Relaxed surfaces of LaNb3O6 (P63/mcm)

Miller indices refer to the conventional cell with roughly a = 5.1 Å, c = 24.5 Å. A slab's termination, or an adsorbate's site, needn't be the most stable one. Unless it was free, the lattice is the bulk crystal's, which may come from another functional.

A (11-20) slab (20 La, 60 Nb and 120 O atoms), relaxed in r2SCAN:
200
Lattice="8.7723 0 0 0 24.5427 0 0 0 29.1762" pbc="T T F"
Nb 0 3.03 7.931
Nb 0 9.241 7.931
Nb 2.941 3.038 7.983
Nb 5.831 3.038 7.983
Nb 2.941 9.233 7.983
Nb 5.831 9.233 7.983
O 1.443 1.723 8.711
O 7.329 1.723 8.711
O 4.386 1.789 8.704
O 4.386 4.3 8.675
O 1.438 4.366 8.679
O 7.334 4.366 8.679
O 1.438 7.905 8.679
O 7.334 7.905 8.679
O 4.386 7.971 8.675
O 1.443 10.549 8.711
O 4.386 10.482 8.704
O 7.329 10.549 8.711
La 0 6.136 9.554
La 0 12.3 9.747
La 0 24.514 9.747
Nb 1.48 3.067 10.41
Nb 4.386 3.068 10.386
Nb 7.292 3.067 10.41
Nb 1.48 9.204 10.41
Nb 4.386 9.203 10.386
Nb 7.292 9.204 10.41
O 1.422 13.986 10.421
O 7.35 13.986 10.421
O 1.426 16.568 10.442
O 7.346 16.568 10.442
O 1.426 20.246 10.442
O 7.346 20.246 10.442
O 1.422 22.828 10.421
O 7.35 22.828 10.421
O 4.386 14.02 10.477
O 4.386 16.585 10.455
O 4.386 20.229 10.455
O 4.386 22.794 10.477
La 0 18.407 10.718
Nb 2.92 15.309 11.129
Nb 5.852 15.309 11.129
Nb 2.92 21.505 11.129
Nb 5.852 21.505 11.129
O 0 4.362 11.222
O 0 7.909 11.222
Nb 0 15.271 11.191
Nb 0 21.543 11.191
O 0 1.778 11.251
O 2.922 1.786 11.265
O 5.85 1.786 11.265
O 2.928 4.365 11.256
O 5.844 4.365 11.256
O 2.928 7.906 11.256
O 5.844 7.906 11.256
O 0 10.494 11.251
O 2.922 10.486 11.265
O 5.85 10.486 11.265
La 4.386 18.407 11.908
La 4.386 12.279 12.003
La 4.386 24.535 12.003
La 4.386 6.136 12.055
O 2.931 14.063 12.848
O 5.842 14.063 12.848
O 2.932 16.614 12.818
O 5.84 16.614 12.818
O 0 16.683 12.842
O 0 20.131 12.842
O 2.932 20.2 12.818
O 5.84 20.2 12.818
O 2.931 22.751 12.848
O 5.842 22.751 12.848
Nb 0 3.078 12.931
Nb 0 9.193 12.931
O 0 14.05 12.903
O 0 22.764 12.903
Nb 2.916 3.075 12.954
Nb 5.856 3.075 12.954
Nb 2.916 9.196 12.954
Nb 5.856 9.196 12.954
Nb 4.386 15.348 13.706
Nb 1.481 15.354 13.692
Nb 7.291 15.354 13.692
Nb 1.481 21.46 13.692
Nb 4.386 21.466 13.706
Nb 7.291 21.46 13.692
O 1.448 1.78 13.792
O 4.386 1.783 13.771
O 7.325 1.78 13.792
O 1.456 4.382 13.784
O 4.386 4.38 13.765
O 7.317 4.382 13.784
O 1.456 7.889 13.784
O 4.386 7.892 13.765
O 7.317 7.889 13.784
O 1.448 10.491 13.792
O 4.386 10.488 13.771
O 7.325 10.491 13.792
La 0 6.136 14.51
La 0 0 14.588
La 0 12.271 14.588
La 0 18.407 14.666
O 1.448 14.052 15.384
O 4.386 14.055 15.405
O 7.325 14.052 15.384
O 1.456 16.654 15.392
O 4.386 16.651 15.411
O 7.317 16.654 15.392
O 1.456 20.161 15.392
O 4.386 20.163 15.411
O 7.317 20.161 15.392
O 1.448 22.762 15.384
O 4.386 22.76 15.405
O 7.325 22.762 15.384
Nb 1.481 3.083 15.484
Nb 4.386 3.077 15.47
Nb 7.291 3.083 15.484
Nb 1.481 9.188 15.484
Nb 4.386 9.194 15.47
Nb 7.291 9.188 15.484
Nb 0 15.35 16.246
Nb 2.916 15.347 16.222
Nb 5.856 15.347 16.222
Nb 0 21.464 16.246
Nb 2.916 21.468 16.222
Nb 5.856 21.468 16.222
O 0 1.779 16.273
O 2.931 1.792 16.328
O 5.842 1.792 16.328
O 0 4.412 16.334
O 0 7.859 16.334
O 0 10.493 16.273
O 2.931 10.48 16.328
O 5.842 10.48 16.328
O 2.932 4.343 16.358
O 5.84 4.343 16.358
O 2.932 7.929 16.358
O 5.84 7.929 16.358
La 4.386 18.407 17.121
La 4.386 0.007 17.173
La 4.386 12.264 17.173
La 4.386 6.136 17.268
O 0 14.049 17.925
O 2.922 14.057 17.911
O 5.85 14.057 17.911
O 2.928 16.637 17.92
O 5.844 16.637 17.92
O 2.928 20.177 17.92
O 5.844 20.177 17.92
O 0 22.765 17.925
O 2.922 22.757 17.911
O 5.85 22.757 17.911
Nb 0 3 17.985
Nb 2.92 3.038 18.047
Nb 5.852 3.038 18.047
Nb 2.92 9.234 18.047
Nb 5.852 9.234 18.047
Nb 0 9.272 17.985
O 0 16.634 17.954
O 0 20.18 17.954
La 0 6.136 18.458
O 4.386 1.749 18.699
O 1.426 4.297 18.734
O 4.386 4.314 18.721
O 7.346 4.297 18.734
O 1.426 7.974 18.734
O 4.386 7.957 18.721
O 7.346 7.974 18.734
O 4.386 10.523 18.699
O 1.422 1.714 18.755
O 7.35 1.714 18.755
O 1.422 10.557 18.755
O 7.35 10.557 18.755
Nb 1.48 15.338 18.767
Nb 4.386 15.339 18.791
Nb 7.292 15.338 18.767
Nb 1.48 21.476 18.767
Nb 4.386 21.475 18.791
Nb 7.292 21.476 18.767
La 0 0.029 19.429
La 0 12.243 19.429
La 0 18.407 19.623
O 1.443 13.994 20.466
O 7.329 13.994 20.466
O 4.386 14.061 20.472
O 1.438 16.638 20.497
O 4.386 16.572 20.502
O 7.334 16.638 20.497
O 1.438 20.176 20.497
O 4.386 20.242 20.502
O 7.334 20.176 20.497
O 1.443 22.82 20.466
O 4.386 22.754 20.472
O 7.329 22.82 20.466
Nb 0 15.301 21.246
Nb 2.941 15.31 21.193
Nb 5.831 15.31 21.193
Nb 0 21.513 21.246
Nb 2.941 21.504 21.193
Nb 5.831 21.504 21.193

A (0001) slab (8 La, 24 Nb and 48 O atoms), relaxed in r2SCAN:
80
Lattice="5.0647 0 0 0 8.7723 0 0 0 40.1827" pbc="T T F"
La 5.044 0 8.122
O 3.359 0 9.566
O 0.834 1.444 9.558
O 0.834 7.328 9.558
O 3.383 2.899 9.654
O 0.853 4.386 9.655
O 3.383 5.874 9.654
Nb 1.703 0 10.916
Nb 4.199 1.496 10.915
Nb 1.692 2.936 10.859
Nb 4.235 4.386 10.854
Nb 1.692 5.837 10.859
Nb 4.199 7.276 10.915
O 3.389 0 12.213
O 0.843 1.459 12.193
O 3.361 2.951 12.187
O 0.857 4.386 12.177
O 3.361 5.822 12.187
O 0.843 7.313 12.193
La 2.52 4.386 13.941
La 0.012 0 13.952
O 3.395 0 15.724
O 0.837 1.448 15.726
O 3.367 2.939 15.725
O 0.859 4.386 15.727
O 3.367 5.833 15.725
O 0.837 7.324 15.726
Nb 1.705 0 17.024
Nb 4.213 1.476 17.023
Nb 1.68 2.911 17.024
Nb 4.235 4.386 17.023
Nb 1.68 5.862 17.024
Nb 4.213 7.296 17.023
O 3.391 0 18.323
O 0.837 1.45 18.323
O 3.369 2.936 18.323
O 0.858 4.386 18.323
O 3.369 5.836 18.323
O 0.837 7.322 18.323
La 0 0 20.091
La 2.532 4.386 20.091
O 1.675 0 21.86
O 4.228 1.45 21.86
O 1.695 2.936 21.86
O 4.206 4.386 21.86
O 1.695 5.836 21.86
O 4.228 7.323 21.86
Nb 3.362 0 23.16
Nb 0.852 1.475 23.159
Nb 3.384 2.91 23.16
Nb 0.827 4.386 23.159
Nb 3.384 5.862 23.16
Nb 0.852 7.297 23.159
O 1.673 0 24.456
O 4.23 1.447 24.458
O 1.695 2.938 24.457
O 4.202 4.386 24.458
O 1.695 5.834 24.457
O 4.23 7.325 24.458
La 0.012 0 26.242
La 2.52 4.386 26.23
O 1.675 0 28.006
O 4.236 1.436 27.995
O 1.69 2.927 27.99
O 4.208 4.386 27.97
O 1.69 5.845 27.99
O 4.236 7.337 27.995
Nb 3.362 0 29.329
Nb 0.84 1.451 29.324
Nb 3.398 2.89 29.268
Nb 0.83 4.386 29.266
Nb 3.398 5.883 29.268
Nb 0.84 7.322 29.324
O 1.68 0 30.528
O 4.214 1.488 30.529
O 4.214 7.285 30.529
O 1.698 2.942 30.625
O 4.239 4.386 30.616
O 1.698 5.83 30.625
La 2.553 4.386 32.061

A (10-14) slab (12 La, 36 Nb and 72 O atoms), relaxed in r2SCAN:
120
Lattice="5.0647 0 0 0 30.1689 0 0 0 26.3441" pbc="T T F"
Nb 3.302 2.66 8.028
Nb 1.762 17.745 8.028
O 4.295 0.876 8.259
O 0.77 15.961 8.259
O 1.812 8.359 8.413
O 3.74 11.022 8.398
O 3.253 23.444 8.413
O 1.325 26.107 8.398
O 1.772 3.67 8.628
O 3.293 18.755 8.628
Nb 0.895 1.725 9.087
Nb 3.313 9.308 9.11
Nb 4.17 16.81 9.087
Nb 1.752 24.393 9.11
O 4.313 7.411 9.434
O 3.309 14.892 9.427
O 0.752 22.496 9.434
O 1.755 29.977 9.427
La 0.078 5.053 9.604
La 2.496 12.479 9.615
La 4.986 20.138 9.604
La 2.568 27.564 9.615
O 4.295 2.785 9.88
O 0.77 17.87 9.88
O 1.826 10.289 10.089
O 3.239 25.373 10.089
Nb 3.448 0.863 10.201
Nb 0.955 8.406 10.249
Nb 1.617 15.947 10.201
Nb 4.109 23.491 10.249
O 1.731 6.458 10.645
O 0.801 14.008 10.599
O 3.334 21.542 10.645
O 4.264 29.093 10.599
O 1.74 1.883 11
O 4.304 9.425 10.967
O 3.325 16.967 11
O 0.761 24.51 10.967
Nb 3.427 7.503 11.411
Nb 4.178 15.048 11.374
Nb 1.638 22.588 11.411
Nb 0.886 30.132 11.374
O 4.297 5.593 11.798
O 3.306 13.142 11.77
O 0.768 20.678 11.798
O 1.759 28.226 11.77
O 4.267 1.001 12.155
O 1.734 8.523 12.216
O 0.798 16.085 12.155
O 3.331 23.608 12.216
Nb 0.909 6.628 12.614
Nb 1.616 14.176 12.572
Nb 4.156 21.712 12.614
Nb 3.449 29.261 12.572
O 1.759 4.726 13.033
O 0.78 12.274 12.994
O 3.306 19.811 13.033
O 4.285 27.359 12.994
La 2.604 2.441 13.172
La 0 9.983 13.172
La 2.461 17.525 13.172
La 0 25.067 13.172
O 1.759 0.155 13.311
O 3.306 15.24 13.311
O 4.285 7.692 13.35
O 0.78 22.776 13.35
Nb 4.156 13.338 13.73
Nb 0.909 28.422 13.73
Nb 3.449 5.79 13.772
Nb 1.616 20.874 13.772
O 3.331 11.442 14.128
O 1.734 26.527 14.128
O 4.267 3.88 14.189
O 0.798 18.965 14.189
O 0.768 14.372 14.546
O 4.297 29.457 14.546
O 1.759 6.824 14.574
O 3.306 21.909 14.574
Nb 1.638 12.463 14.933
Nb 3.427 27.547 14.933
Nb 0.886 4.918 14.97
Nb 4.178 20.003 14.97
O 1.74 2.998 15.344
O 3.325 18.083 15.344
O 0.761 10.541 15.377
O 4.304 25.625 15.377
O 4.264 5.957 15.745
O 3.334 13.508 15.699
O 0.801 21.042 15.745
O 1.731 28.592 15.699
Nb 3.448 4.019 16.143
Nb 4.109 11.56 16.095
Nb 1.617 19.103 16.143
Nb 0.955 26.644 16.095
O 3.239 9.677 16.255
O 1.826 24.762 16.255
O 4.295 2.096 16.464
O 0.77 17.18 16.464
La 2.568 7.486 16.729
La 4.986 14.912 16.74
La 2.496 22.571 16.729
La 0.078 29.997 16.74
O 1.755 5.073 16.917
O 0.752 12.555 16.911
O 3.309 20.158 16.917
O 4.313 27.639 16.911
Nb 1.752 10.658 17.235
Nb 3.313 25.742 17.235
Nb 0.895 3.156 17.257
Nb 4.17 18.241 17.257
O 1.772 1.211 17.716
O 3.293 16.296 17.716
O 1.325 8.943 17.946
O 3.253 11.607 17.931
O 3.74 24.028 17.946
O 1.812 26.691 17.931
O 4.295 4.005 18.085
O 0.77 19.089 18.085
Nb 3.302 2.221 18.316
Nb 1.762 17.305 18.316

A (11-24) slab (20 La, 60 Nb and 120 O atoms), relaxed in r2SCAN:
200
Lattice="8.7723 0 0 0 26.5509 0 0 0 26.7917" pbc="T T F"
O 4.386 12.599 8.007
O 1.479 12.708 8.02
O 7.293 12.708 8.02
O 2.911 19.317 8.009
O 5.861 19.317 8.009
O 0 19.14 8.052
Nb 1.474 0.532 8.333
Nb 4.386 0.492 8.332
Nb 7.298 0.532 8.333
Nb 0 7.14 8.334
Nb 2.919 7.164 8.348
Nb 5.854 7.164 8.348
O 0 25.679 8.532
O 1.45 5.622 8.555
O 7.322 5.622 8.555
O 4.386 5.748 8.551
O 2.956 25.563 8.57
O 5.816 25.563 8.57
La 0 3.734 8.816
La 4.386 10.517 8.783
O 4.386 14.993 8.936
La 0 16.919 8.859
O 0 21.559 8.89
O 2.979 21.65 8.932
O 5.793 21.65 8.932
La 4.386 23.43 8.911
O 1.407 15.039 8.961
O 7.366 15.039 8.961
Nb 0 13.497 9.085
Nb 2.878 13.577 9.074
Nb 5.894 13.577 9.074
Nb 1.496 20.138 9.054
Nb 4.386 20.095 9.078
Nb 7.276 20.138 9.054
O 2.927 1.512 9.474
O 5.845 1.512 9.474
O 1.465 8.142 9.497
O 7.308 8.142 9.497
O 0 1.514 9.568
O 4.386 8.137 9.556
O 0 11.69 10.226
O 2.945 11.702 10.194
O 5.828 11.702 10.194
O 1.439 18.345 10.233
O 4.386 18.341 10.245
O 7.333 18.345 10.233
Nb 1.487 6.259 10.641
Nb 4.386 6.283 10.612
Nb 7.286 6.259 10.641
Nb 0 26.199 10.604
Nb 2.9 26.172 10.633
Nb 5.872 26.172 10.633
O 0 4.742 10.918
O 2.934 4.744 10.927
O 5.839 4.744 10.927
La 0 22.672 10.914
O 1.453 24.674 10.914
O 4.386 24.669 10.92
O 7.319 24.674 10.914
La 4.386 2.789 11.023
La 0 9.455 11.018
La 4.386 16.061 10.969
O 1.438 20.718 11.148
O 7.334 20.718 11.148
O 0 14.061 11.194
O 2.942 14.081 11.168
O 5.83 14.081 11.168
O 4.386 20.709 11.178
Nb 1.483 12.574 11.46
Nb 4.386 12.576 11.493
Nb 7.289 12.574 11.46
Nb 0 19.212 11.513
Nb 2.902 19.218 11.471
Nb 5.871 19.218 11.471
O 1.452 0.506 11.908
O 4.386 0.519 11.861
O 7.32 0.506 11.908
O 0 7.149 11.87
O 2.931 7.143 11.916
O 5.841 7.143 11.916
O 1.448 10.711 12.527
O 7.324 10.711 12.527
O 2.936 17.372 12.538
O 5.836 17.372 12.538
O 4.386 10.715 12.55
O 0 17.358 12.566
Nb 0 5.308 12.976
Nb 2.907 5.293 12.988
Nb 5.865 5.293 12.988
Nb 1.479 25.201 12.974
Nb 4.386 25.221 12.972
Nb 7.294 25.201 12.974
O 4.386 3.778 13.223
O 0 23.703 13.216
O 1.443 3.773 13.263
O 7.329 3.773 13.263
O 2.942 23.684 13.254
O 5.831 23.684 13.254
La 0 1.807 13.413
La 4.386 8.445 13.396
La 0 15.083 13.378
La 4.386 21.72 13.396
O 1.443 13.117 13.528
O 7.329 13.117 13.528
O 2.942 19.757 13.537
O 5.831 19.757 13.537
O 4.386 13.112 13.568
O 0 19.737 13.576
Nb 0 11.582 13.815
Nb 2.907 11.596 13.803
Nb 5.865 11.596 13.803
Nb 1.479 18.239 13.818
Nb 4.386 18.22 13.82
Nb 7.294 18.239 13.818
O 4.386 6.174 14.241
O 0 26.083 14.226
O 1.448 6.179 14.265
O 7.324 6.179 14.265
O 2.936 26.068 14.254
O 5.836 26.068 14.254
O 0 9.741 14.922
O 2.931 9.747 14.875
O 5.841 9.747 14.875
O 1.452 16.384 14.884
O 4.386 16.37 14.931
O 7.32 16.384 14.884
Nb 1.483 4.316 15.332
Nb 4.386 4.314 15.299
Nb 7.289 4.316 15.332
Nb 0 24.229 15.278
Nb 2.902 24.223 15.32
Nb 5.871 24.223 15.32
O 0 2.829 15.597
O 2.942 2.809 15.624
O 5.83 2.809 15.624
O 1.438 22.723 15.644
O 4.386 22.732 15.614
O 7.334 22.723 15.644
La 4.386 0.828 15.823
La 0 7.435 15.774
La 4.386 14.101 15.769
O 0 12.148 15.874
O 2.934 12.146 15.864
O 5.839 12.146 15.864
O 1.453 18.767 15.878
O 4.386 18.771 15.872
O 7.319 18.767 15.878
La 0 20.769 15.877
Nb 1.487 10.631 16.151
Nb 4.386 10.607 16.18
Nb 7.286 10.631 16.151
Nb 0 17.241 16.187
Nb 2.9 17.269 16.159
Nb 5.872 17.269 16.159
O 4.386 25.1 16.547
O 0 5.2 16.565
O 2.945 5.188 16.597
O 5.828 5.188 16.597
O 1.439 25.096 16.559
O 7.333 25.096 16.559
O 4.386 8.753 17.235
O 0 15.375 17.224
O 1.465 8.748 17.294
O 7.308 8.748 17.294
O 2.927 15.378 17.318
O 5.845 15.378 17.318
Nb 2.878 3.313 17.717
Nb 5.894 3.313 17.717
Nb 0 3.392 17.707
Nb 1.496 23.302 17.737
Nb 4.386 23.346 17.714
Nb 7.276 23.302 17.737
O 1.407 1.851 17.831
O 7.366 1.851 17.831
O 4.386 1.897 17.856
La 4.386 20.01 17.881
O 2.979 21.791 17.86
O 5.793 21.791 17.86
O 0 21.882 17.902
La 0 26.522 17.933
La 4.386 6.373 18.009
La 0 13.156 17.976
O 4.386 11.142 18.241
O 1.45 11.268 18.237
O 7.322 11.268 18.237
O 2.956 17.877 18.222
O 5.816 17.877 18.222
O 0 17.761 18.26
Nb 2.919 9.726 18.443
Nb 5.854 9.726 18.443
Nb 0 9.75 18.458
Nb 1.474 16.358 18.458
Nb 4.386 16.398 18.46
Nb 7.298 16.358 18.458
O 0 24.301 18.74
O 1.479 4.182 18.772
O 7.293 4.182 18.772
O 4.386 4.291 18.784
O 2.911 24.123 18.782
O 5.861 24.123 18.782

A (10-14) slab (12 La, 36 Nb and 72 O atoms), relaxed in r2SCAN with the first 40 atoms held:
120
Lattice="5.0647 0 0 0 30.1689 0 0 0 25.9239" pbc="T T F"
Nb 3.361 7.487 11.388
Nb 4.236 15.03 11.389
Nb 1.703 22.571 11.388
Nb 0.829 30.114 11.389
O 4.229 5.586 11.809
O 3.369 13.129 11.812
O 0.836 20.671 11.809
O 1.695 28.213 11.812
O 4.204 1.004 12.145
O 1.674 8.544 12.144
O 0.86 16.088 12.145
O 3.39 23.629 12.144
Nb 0.852 6.629 12.588
Nb 1.681 14.172 12.589
Nb 4.213 21.713 12.588
Nb 3.384 29.256 12.589
O 1.696 4.72 13.022
O 0.837 12.265 13.021
O 3.368 19.804 13.022
O 4.228 27.349 13.021
La 2.532 2.441 13.173
La 0 9.983 13.173
La 2.532 17.525 13.173
La 0 25.067 13.173
O 1.696 0.162 13.323
O 4.228 7.701 13.324
O 3.368 15.246 13.323
O 0.837 22.786 13.324
Nb 3.384 5.794 13.756
Nb 4.213 13.337 13.757
Nb 1.681 20.878 13.756
Nb 0.852 28.421 13.757
O 4.204 3.878 14.2
O 3.39 11.421 14.201
O 0.86 18.962 14.2
O 1.674 26.506 14.201
O 1.695 6.837 14.533
O 0.836 14.38 14.536
O 3.369 21.921 14.533
O 4.229 29.464 14.536
Nb 3.242 2.621 8.019
Nb 0.729 10.147 8.009
Nb 1.822 17.706 8.019
Nb 4.336 25.231 8.009
O 4.23 0.83 8.267
O 1.703 8.355 8.268
O 0.834 15.915 8.267
O 3.362 23.44 8.268
O 1.722 3.641 8.621
O 4.277 11.172 8.605
O 3.342 18.725 8.621
O 0.787 26.257 8.605
Nb 0.83 1.699 9.079
Nb 3.372 9.23 9.069
Nb 4.235 16.784 9.079
Nb 1.693 24.314 9.069
O 4.231 7.306 9.428
O 3.374 14.861 9.427
O 0.834 22.39 9.428
O 1.691 29.946 9.427
La 0.026 5.011 9.61
La 2.624 12.55 9.62
La 5.039 20.096 9.61
La 2.441 27.634 9.62
O 4.232 2.756 9.873
O 1.713 10.292 9.861
O 0.833 17.84 9.873
O 3.352 25.377 9.861
Nb 3.387 0.842 10.203
Nb 0.858 8.385 10.202
Nb 1.678 15.927 10.203
Nb 4.207 23.469 10.202
O 1.666 6.441 10.617
O 0.873 13.984 10.612
O 3.399 21.526 10.617
O 4.191 29.068 10.612
O 1.678 1.864 10.997
O 4.212 9.409 10.992
O 3.386 16.949 10.997
O 0.852 24.493 10.992
Nb 0.843 4.915 14.962
Nb 1.698 12.466 14.963
Nb 4.221 19.999 14.962
Nb 3.367 27.551 14.963
O 1.735 2.999 15.39
O 0.809 10.547 15.4
O 3.33 18.084 15.39
O 4.256 25.631 15.4
O 4.217 5.96 15.725
O 3.411 13.525 15.732
O 0.848 21.045 15.725
O 1.654 28.609 15.732
Nb 3.432 4.024 16.131
Nb 4.174 11.573 16.135
Nb 1.633 19.108 16.131
Nb 0.89 26.657 16.135
O 4.309 2.132 16.288
O 3.289 9.678 16.294
O 0.756 17.216 16.288
O 1.776 24.762 16.294
La 2.521 7.498 16.703
La 2.543 22.582 16.703
La 0.076 15.007 16.756
La 4.989 30.092 16.756
O 1.727 4.995 16.928
O 0.821 12.55 16.939
O 3.338 20.079 16.928
O 4.243 27.635 16.939
Nb 0.722 3.114 17.256
Nb 1.817 10.673 17.268
Nb 4.343 18.199 17.256
Nb 3.248 25.758 17.268
O 1.195 1.375 17.906
O 1.339 8.954 17.945
O 3.869 16.46 17.906
O 3.726 24.038 17.945
O 4.296 4.049 17.965
O 3.317 11.603 17.969
O 0.769 19.133 17.965
O 1.747 26.688 17.969

A (11-26) slab (20 La, 60 Nb and 120 O atoms), relaxed in r2SCAN with the first 74 atoms held:
200
Lattice="8.7723 0 0 0 28.8654 0 0 0 26.459" pbc="T T F"
Nb 0 20.028 11.449
Nb 2.911 20.04 11.43
Nb 5.861 20.04 11.43
O 1.45 21.589 11.397
O 4.386 21.578 11.415
O 7.322 21.589 11.397
La 4.386 9.101 11.616
La 0 23.533 11.616
O 1.45 25.477 11.835
O 4.386 25.488 11.817
O 7.322 25.477 11.835
Nb 0 27.039 11.782
Nb 2.911 27.027 11.802
Nb 5.861 27.027 11.802
O 1.45 6.705 12.126
O 4.386 6.716 12.108
O 7.322 6.705 12.126
O 0 18.032 12.2
O 2.938 18.045 12.18
O 5.834 18.045 12.18
Nb 0 12.146 12.526
Nb 2.911 12.158 12.507
Nb 5.861 12.158 12.507
O 1.448 13.709 12.473
O 4.386 13.696 12.494
O 7.324 13.709 12.473
La 4.386 1.218 12.692
La 0 15.651 12.692
O 0 3.173 12.89
O 2.938 3.16 12.911
O 5.834 3.16 12.911
Nb 1.475 4.711 12.878
Nb 4.386 4.723 12.859
Nb 7.297 4.711 12.878
O 1.448 27.689 13.205
O 4.386 27.701 13.184
O 7.324 27.689 13.205
O 0 10.152 13.276
O 2.936 10.163 13.258
O 5.836 10.163 13.258
O 2.936 20.256 13.55
O 5.836 20.256 13.55
Nb 1.475 18.707 13.583
Nb 4.386 18.695 13.602
Nb 7.297 18.707 13.583
O 0 20.245 13.568
La 0 7.768 13.769
La 4.386 22.2 13.769
Nb 4.386 25.706 13.936
O 2.936 24.144 13.988
O 5.836 24.144 13.988
O 0 24.155 13.97
Nb 1.475 25.694 13.955
Nb 7.297 25.694 13.955
O 0 5.383 14.262
O 2.936 5.372 14.279
O 5.836 5.372 14.279
O 1.448 16.712 14.333
O 7.324 16.712 14.333
O 4.386 16.699 14.353
O 0 12.363 14.647
O 2.938 12.376 14.626
O 5.834 12.376 14.626
Nb 1.475 10.825 14.66
Nb 4.386 10.813 14.679
Nb 7.297 10.825 14.66
La 4.386 14.318 14.845
La 0 28.75 14.845
O 4.386 1.84 15.044
Nb 0 3.39 15.012
Nb 2.911 3.378 15.031
Nb 5.861 3.378 15.031
O 1.448 1.827 15.064
O 7.324 1.827 15.064
O 8.771 8.571 7.715
O 0.067 20.637 8.05
O 5.798 20.833 8.051
O 4.378 16.306 8.239
O 1.398 16.388 8.187
O 7.349 16.377 8.178
Nb 2.878 14.857 8.287
Nb 5.879 14.851 8.284
Nb 8.768 14.861 8.31
La 8.741 18.235 8.45
O 2.934 5.789 8.583
O 5.835 5.788 8.582
O 0 5.908 8.592
Nb 4.386 7.289 8.592
Nb 1.442 7.382 8.598
Nb 7.329 7.382 8.598
La 4.381 3.614 8.655
O 4.387 1.482 8.871
O 2.901 12.963 8.945
O 5.861 12.959 8.945
O 1.44 1.344 9.004
O 7.336 1.336 8.998
O 8.769 12.841 8.957
O 2.988 22.864 9.163
Nb 1.436 21.395 9.294
Nb 4.459 21.373 9.31
Nb 7.301 21.439 9.264
O 0.002 22.877 9.368
O 5.827 22.982 9.431
O 0 27.252 9.417
La -0.001 10.453 9.48
La 4.369 24.713 9.589
O 2.977 26.941 9.595
O 5.787 26.937 9.593
Nb 1.563 28.485 9.736
Nb 7.206 28.48 9.734
Nb 4.385 28.555 9.704
O 2.923 8.074 9.891
O 5.849 8.073 9.891
O 1.452 19.409 10.027
O 7.322 19.424 10.027
O -0.001 8.084 10.108
O 4.39 19.415 10.052
Nb 4.383 13.475 10.343
O 8.767 15.031 10.349
O 2.93 15.06 10.334
O 5.833 15.059 10.332
La 8.77 2.516 10.395
Nb 1.479 13.492 10.358
Nb 7.287 13.492 10.357
La 4.382 17.037 10.44
O 4.385 4.478 10.748
Nb 2.901 6.045 10.722
Nb 5.871 6.044 10.721
Nb 0 6.071 10.717
O 1.452 4.518 10.753
O 7.32 4.518 10.753
O 2.935 0.199 11.143
O 5.836 0.198 11.141
O 8.771 0.215 11.077
O 1.443 11.47 11.088
O 4.385 11.474 11.133
O 7.328 11.47 11.088
O 1.447 8.795 15.32
O 7.315 8.792 15.324
O 0 26.36 15.321
O 4.385 8.765 15.387
O 2.95 26.365 15.353
O 5.828 26.373 15.353
Nb 0 17.32 15.748
Nb 2.905 17.351 15.742
Nb 5.867 17.351 15.743
O 1.452 18.881 15.72
O 4.386 18.898 15.738
O 7.321 18.88 15.72
La 0.001 20.82 16.034
La 4.392 6.425 16.107
O 1.457 22.793 16.133
O 4.386 22.822 16.125
O 7.316 22.793 16.133
Nb 0 24.381 16.111
Nb 2.909 24.37 16.102
Nb 5.864 24.37 16.102
O 0 15.289 16.323
O 1.464 4.037 16.425
O 4.383 4.01 16.406
O 7.316 4.057 16.427
O 2.917 15.297 16.527
O 5.856 15.298 16.527
Nb 2.825 9.347 16.723
Nb 5.942 9.359 16.731
Nb 8.769 9.282 16.765
O 1.421 10.926 16.877
O 7.352 10.935 16.877
La 4.403 27.552 16.934
O 4.379 10.612 17.018
La 0.003 12.931 16.968
O 2.952 0.465 17.061
O 8.771 0.578 17.105
Nb 1.477 2.004 17.209
Nb 4.319 2.057 17.156
Nb 7.343 2.051 17.177
O 5.788 0.582 17.32
O 2.93 7.625 17.45
O 5.78 7.678 17.507
O 1.479 24.891 17.517
O 7.294 24.892 17.517
O 4.387 25.023 17.492
O 8.751 7.531 17.572
La 0.048 5.293 17.767
Nb 1.443 15.957 17.839
Nb 4.386 16.033 17.847
Nb 7.329 15.957 17.839
O 0 17.427 17.872
O 2.934 17.517 17.89
O 5.839 17.517 17.89
La 4.386 19.702 17.959
O 0 21.558 18.23
Nb 1.5 23.017 18.177
Nb 4.387 23.021 18.157
Nb 7.273 23.017 18.176
O 2.981 21.473 18.272
O 5.792 21.472 18.271
O 2.981 2.631 18.406
O 8.712 2.863 18.385
O 0 14.732 18.705
